Relaxed structures: Pbam Ca2SnO4(010) on R-3m NiBr2(0001)

2 cells of Ca2SnO4(010) on 3 of NiBr2(0001), with [101] along [1-100]; the film is strained by −3.5% and −4.9% in the plane and +4.6% along its normal. The learned potential PET-MAD placed the film on the substrate, for up to three pairs of terminations. DFT then relaxed up to 6 Å on each side of the interface, with the rest of the substrate held and the rest of the film rigid, and the same atoms of each slab alone.

The interface (18 Br, 16 Ca, 9 Ni, 32 O and 8 Sn atoms), relaxed in r2SCAN+rVV10:
83
Lattice="0 6.3097 0 -5.4643 -3.1548 0 0 0 50.4" pbc="T T F"
Br -3.643 0 6.837
Br 0 0 6.837
Br -1.821 3.155 6.837
Ni -3.643 -2.103 8.255
Ni -1.821 1.052 8.255
Ni 0 4.206 8.255
Br -1.821 -1.052 9.674
Br -3.643 2.103 9.674
Br 0 2.103 9.674
Br -3.643 -2.103 12.908
Br -1.821 1.052 12.908
Br 0 4.206 12.908
Ni -1.821 -1.052 14.327
Ni -3.643 2.103 14.327
Ni 0 2.103 14.327
Br -3.643 0 15.746
Br 0 0 15.746
Br -1.821 3.155 15.746
Br -1.821 -1.051 18.997
Br -5.455 -1.046 19.004
Br -3.654 2.098 18.99
Ni -3.618 0.016 20.422
Ni -0.014 0.006 20.417
Ni -1.83 3.134 20.404
Br -3.643 4.198 21.809
Br -1.829 1.056 21.853
Br -0.003 4.207 21.857
O -5.449 -2.216 24.703
O -2.711 -0.637 24.704
Ca -3.372 3.656 24.889
Ca -0.636 5.229 24.876
O -5.18 0.478 26.131
O -2.448 2.056 26.13
Sn -3.154 0.125 26.533
Sn -0.423 1.702 26.533
O -3.875 -1.783 27.035
O -1.142 -0.206 27.034
Ca -2.97 2.959 28.388
Ca -0.238 4.537 28.385
O -3.51 0.741 28.454
O -0.779 2.319 28.454
O -4.876 3.106 29.701
O -2.144 4.683 29.701
Ca -4.338 -0.982 29.791
Ca -1.605 0.595 29.791
O -5.231 0.569 31.171
O -2.499 2.147 31.171
Sn -4.518 2.483 31.608
Sn -1.785 4.06 31.608
O -3.802 -1.912 32.046
O -1.07 -0.335 32.046
Ca -4.693 -0.346 33.42
Ca -1.961 1.232 33.42
O -4.154 1.873 33.529
O -1.422 3.45 33.529
O -2.789 -0.492 34.754
O -0.057 1.086 34.754
Ca -3.328 3.598 34.861
Ca -0.596 5.175 34.861
O -5.169 0.455 36.237
O -2.437 2.033 36.237
Sn -3.152 0.118 36.674
Sn -0.42 1.696 36.674
O -3.867 -1.796 37.111
O -1.135 -0.218 37.111
Ca -2.974 2.947 38.486
Ca -0.242 4.525 38.486
O -3.514 0.733 38.58
O -0.782 2.311 38.58
O -4.88 3.098 39.82
O -2.148 4.675 39.82
Ca -4.336 -0.996 39.896
Ca -1.604 0.581 39.896
O -5.245 0.574 41.233
O -2.513 2.152 41.233
Sn -4.525 2.482 41.738
Sn -1.793 4.06 41.738
O -3.82 -1.89 42.143
O -1.088 -0.313 42.143
Ca -4.748 -0.288 43.386
Ca -2.016 1.289 43.386
O -4.084 1.714 43.564
O -1.352 3.292 43.564

The strained slab of Pbam Ca2SnO4(010) alone (16 Ca, 32 O and 8 Sn atoms), relaxed in r2SCAN+rVV10:
56
Lattice="0 6.3097 0 -5.4643 -3.1548 0 0 0 32" pbc="T T F"
O -5.442 -2.227 6.566
O -2.71 -0.649 6.566
Ca -3.375 3.658 6.761
Ca -0.643 5.235 6.761
O -5.178 0.471 7.988
O -2.446 2.049 7.988
Sn -3.152 0.118 8.392
Sn -0.42 1.695 8.392
O -3.871 -1.791 8.898
O -1.139 -0.214 8.898
Ca -2.967 2.951 10.249
Ca -0.234 4.529 10.249
O -3.508 0.735 10.313
O -0.776 2.312 10.313
Ca -4.335 -0.989 11.65
Ca -1.603 0.589 11.65
O -4.874 3.1 11.561
O -2.142 4.678 11.561
O -5.229 0.564 13.03
O -2.497 2.141 13.03
Sn -4.515 2.478 13.467
Sn -1.783 4.055 13.467
O -3.8 -1.917 13.905
O -1.068 -0.34 13.905
Ca -4.691 -0.351 15.28
Ca -1.959 1.226 15.28
O -4.152 1.868 15.388
O -1.42 3.445 15.388
O -2.786 -0.497 16.613
O -0.054 1.08 16.613
Ca -3.326 3.593 16.721
Ca -0.594 5.17 16.721
O -5.167 0.45 18.096
O -2.434 2.028 18.096
Sn -3.149 0.113 18.533
Sn -0.417 1.69 18.533
O -3.864 -1.801 18.97
O -1.132 -0.224 18.97
Ca -2.972 2.942 20.345
Ca -0.24 4.519 20.345
O -3.512 0.728 20.439
O -0.78 2.305 20.439
O -4.878 3.092 21.679
O -2.146 4.67 21.679
Ca -4.334 -1.002 21.755
Ca -1.602 0.576 21.755
O -5.242 0.569 23.092
O -2.51 2.146 23.092
Sn -4.523 2.477 23.597
Sn -1.79 4.055 23.597
O -3.818 -1.895 24.002
O -1.086 -0.318 24.002
Ca -4.746 -0.294 25.244
Ca -2.014 1.284 25.244
O -4.082 1.709 25.423
O -1.35 3.286 25.423

The interface (18 Br, 16 Ca, 9 Ni, 32 O and 8 Sn atoms), relaxed in r2SCAN+rVV10:
83
Lattice="0 6.3097 0 -5.4643 -3.1548 0 0 0 50.4" pbc="T T F"
Br -3.643 0 6.791
Br 0 0 6.791
Br -1.821 3.155 6.791
Ni -3.643 -2.103 8.21
Ni -1.821 1.052 8.21
Ni 0 4.206 8.21
Br -1.821 -1.052 9.629
Br -3.643 2.103 9.629
Br 0 2.103 9.629
Br -3.643 -2.103 12.862
Br -1.821 1.052 12.862
Br 0 4.206 12.862
Ni -1.821 -1.052 14.281
Ni -3.643 2.103 14.281
Ni 0 2.103 14.281
Br -3.643 0 15.7
Br 0 0 15.7
Br -1.821 3.155 15.7
Br -3.65 2.096 18.956
Br -0.004 2.103 18.958
Br -1.812 5.263 18.968
Ni -3.651 -0.016 20.371
Ni -5.437 3.166 20.38
Ni -1.838 3.161 20.366
Br -1.828 1.057 21.781
Br -3.648 4.2 21.816
Br -0.001 4.198 21.832
Ca -4.811 -0.244 24.785
Ca -2.073 1.327 24.849
O -5.417 -2.333 24.877
O -2.695 -0.762 24.874
O -4.056 1.595 26.009
O -1.316 3.179 26.009
Ca -0.789 5.412 26.144
Ca -3.527 3.844 26.152
O -4.427 -0.908 27.532
O -1.697 0.672 27.515
Sn -3.711 1.003 27.948
Sn -0.976 2.582 27.947
O -2.994 2.919 28.378
O -0.264 4.499 28.379
Ca -3.892 -1.838 29.757
Ca -1.16 -0.26 29.756
O -3.353 0.387 29.864
O -0.623 1.964 29.864
O -4.718 2.75 31.085
O -1.986 4.327 31.085
Ca -5.257 0.53 31.193
Ca -2.525 2.107 31.193
O -4.366 -1.035 32.568
O -1.633 0.542 32.568
Sn -5.081 3.36 33.005
Sn -2.348 4.938 33.005
O -3.063 3.023 33.443
O -0.331 4.601 33.443
Ca -4.903 -0.121 34.817
Ca -2.171 1.457 34.817
O -5.442 -2.339 34.925
O -2.71 -0.762 34.925
O -4.076 1.603 36.149
O -1.344 3.181 36.149
Ca -3.537 3.823 36.256
Ca -0.805 5.4 36.256
O -4.428 -0.921 37.632
O -1.696 0.656 37.632
Sn -3.714 0.992 38.069
Sn -0.982 2.57 38.069
O -3.001 2.911 38.469
O -0.269 4.488 38.469
Ca -3.894 -1.848 39.822
Ca -1.162 -0.271 39.822
O -3.359 0.378 39.992
O -0.627 1.955 39.992
O -4.718 2.73 41.141
O -1.985 4.307 41.141
Ca -5.259 0.513 41.372
Ca -2.527 2.09 41.372
O -4.374 -1.019 42.723
O -1.641 0.558 42.723
Sn -5.088 3.371 43.018
Sn -2.356 4.949 43.018
O -3.145 3.161 43.609
O -0.413 4.739 43.609

The strained slab of Pbam Ca2SnO4(010) alone (16 Ca, 32 O and 8 Sn atoms), relaxed in r2SCAN+rVV10:
56
Lattice="0 6.3097 0 -5.4643 -3.1548 0 0 0 32" pbc="T T F"
O -5.426 -2.338 6.641
O -2.694 -0.761 6.641
Ca -4.803 -0.263 6.64
Ca -2.071 1.314 6.641
O -4.059 1.604 7.793
O -1.327 3.182 7.793
Ca -3.529 3.841 7.922
Ca -0.797 5.418 7.922
O -4.436 -0.898 9.293
O -1.704 0.68 9.293
Sn -3.717 1.011 9.729
Sn -0.985 2.589 9.729
O -3.002 2.927 10.159
O -0.269 4.505 10.159
Ca -3.898 -1.831 11.534
Ca -1.165 -0.253 11.534
O -3.359 0.392 11.641
O -0.627 1.97 11.641
O -4.724 2.758 12.862
O -1.992 4.336 12.862
Ca -5.264 0.539 12.969
Ca -2.531 2.116 12.969
O -4.372 -1.027 14.345
O -1.64 0.551 14.345
Sn -5.087 3.369 14.782
Sn -2.355 4.946 14.782
O -3.07 3.032 15.219
O -0.338 4.609 15.219
Ca -4.91 -0.112 16.594
Ca -2.178 1.465 16.594
O -5.448 -2.331 16.701
O -2.716 -0.753 16.701
O -4.082 1.612 17.926
O -1.35 3.189 17.926
Ca -3.543 3.831 18.033
Ca -0.811 5.409 18.033
O -4.435 -0.913 19.408
O -1.702 0.665 19.408
Sn -3.721 1.001 19.846
Sn -0.989 2.578 19.846
O -3.008 2.919 20.246
O -0.276 4.497 20.246
Ca -3.901 -1.839 21.599
Ca -1.169 -0.262 21.599
O -3.366 0.386 21.769
O -0.634 1.964 21.769
O -4.724 2.738 22.917
O -1.992 4.316 22.917
Ca -5.265 0.521 23.149
Ca -2.533 2.098 23.149
O -4.38 -1.01 24.5
O -1.648 0.567 24.5
Sn -5.094 -2.93 24.795
Sn -2.362 -1.353 24.795
O -3.152 3.17 25.386
O -0.419 4.747 25.386

The interface (18 Br, 16 Ca, 9 Ni, 32 O and 8 Sn atoms), relaxed in r2SCAN+rVV10:
83
Lattice="0 6.3097 0 -5.4643 -3.1548 0 0 0 50.4" pbc="T T F"
Br -3.643 0 6.977
Br 0 0 6.977
Br -1.821 3.155 6.977
Ni -3.643 -2.103 8.396
Ni -1.821 1.052 8.396
Ni 0 4.206 8.396
Br -1.821 -1.052 9.814
Br -3.643 2.103 9.814
Br 0 2.103 9.814
Br -3.643 -2.103 13.048
Br -1.821 1.052 13.048
Br 0 4.206 13.048
Ni -1.821 -1.052 14.467
Ni -3.643 2.103 14.467
Ni 0 2.103 14.467
Br -3.643 0 15.886
Br 0 0 15.886
Br -1.821 3.155 15.886
Br -3.65 2.1 19.126
Br -0.004 2.107 19.128
Br -1.811 5.259 19.131
Ni -3.63 -0.001 20.541
Ni -1.833 3.146 20.545
Ni -5.464 -3.143 20.555
Br -3.65 -2.099 21.937
Br -5.46 1.04 21.967
Br -1.828 1.055 21.986
O -4.843 3.117 24.694
O -2.113 4.691 24.691
Sn -2.888 2.882 25.237
Sn -0.155 4.458 25.219
O -3.602 0.965 25.511
O -0.871 2.542 25.513
Ca -5.45 -2.147 26.879
Ca -2.716 -0.569 26.878
O -3.255 3.517 27.117
O -0.521 5.091 27.107
O -4.615 -0.438 28.262
O -1.883 1.141 28.261
Ca -4.082 1.791 28.429
Ca -1.347 3.37 28.429
O -4.973 3.34 29.783
O -2.24 4.918 29.784
Sn -4.26 -1.053 30.186
Sn -1.528 0.524 30.186
O -3.545 0.862 30.624
O -0.812 2.439 30.624
Ca -4.435 2.428 31.998
Ca -1.703 4.006 31.998
O -3.897 -1.663 32.107
O -1.164 -0.085 32.107
O -5.263 0.705 33.332
O -2.531 2.282 33.332
Ca -3.071 0.062 33.44
Ca -0.338 1.64 33.44
O -4.911 3.229 34.815
O -2.179 4.807 34.815
Sn -2.894 2.892 35.252
Sn -0.162 4.47 35.252
O -3.609 0.978 35.689
O -0.877 2.556 35.689
Ca -5.449 -2.166 37.064
Ca -2.717 -0.588 37.064
O -3.255 3.503 37.172
O -0.523 5.08 37.172
O -4.621 -0.442 38.396
O -1.889 1.136 38.396
Ca -4.082 1.778 38.503
Ca -1.35 3.355 38.503
O -4.979 3.336 39.871
O -2.247 4.914 39.871
Sn -4.265 -1.058 40.31
Sn -1.533 0.519 40.31
O -3.547 0.855 40.723
O -0.815 2.433 40.723
Ca -4.449 2.417 42.111
Ca -1.717 3.995 42.111
O -3.923 -1.652 42.244
O -1.191 -0.074 42.244
Ca -3.175 0.208 43.426
O -5.283 0.704 43.386
Ca -0.443 1.785 43.426
O -2.551 2.281 43.386

The strained slab of Pbam Ca2SnO4(010) alone (16 Ca, 32 O and 8 Sn atoms), relaxed in r2SCAN+rVV10:
56
Lattice="0 6.3097 0 -5.4643 -3.1548 0 0 0 32" pbc="T T F"
O -4.832 3.096 6.62
O -2.1 4.674 6.62
Sn -2.888 2.883 7.191
Sn -0.155 4.46 7.191
O -3.604 0.968 7.5
O -0.872 2.546 7.5
Ca -5.449 -2.145 8.844
Ca -2.717 -0.568 8.844
O -3.258 3.523 9.069
O -0.526 5.101 9.069
O -4.616 -0.433 10.225
O -1.884 1.144 10.225
Ca -4.081 1.794 10.387
Ca -1.349 3.371 10.387
O -4.974 3.343 11.742
O -2.242 4.921 11.743
Sn -4.261 -1.05 12.148
Sn -1.529 0.527 12.148
O -3.546 0.865 12.585
O -0.813 2.442 12.585
Ca -4.436 2.431 13.96
Ca -1.704 4.008 13.96
O -3.898 -1.66 14.068
O -1.165 -0.082 14.068
O -5.264 0.708 15.293
O -2.532 2.285 15.293
Ca -3.071 0.065 15.401
Ca -0.339 1.643 15.401
O -4.912 3.232 16.776
O -2.18 4.81 16.776
Sn -2.895 2.895 17.213
Sn -0.163 4.473 17.213
O -3.61 0.981 17.651
O -0.878 2.558 17.651
Ca -5.45 -2.163 19.025
Ca -2.718 -0.586 19.025
O -3.256 3.505 19.133
O -0.524 5.083 19.133
O -4.622 -0.439 20.358
O -1.89 1.138 20.358
Ca -4.083 1.78 20.465
Ca -1.351 3.358 20.465
O -4.98 3.339 21.832
O -2.248 4.917 21.832
Sn -4.266 -1.055 22.272
Sn -1.534 0.522 22.272
O -3.548 0.858 22.685
O -0.816 2.436 22.685
Ca -4.45 2.42 24.072
Ca -1.718 3.998 24.072
O -3.924 -1.649 24.205
O -1.192 -0.071 24.205
O -5.284 0.707 25.348
O -2.552 2.284 25.348
Ca -3.176 0.211 25.387
Ca -0.444 1.788 25.387
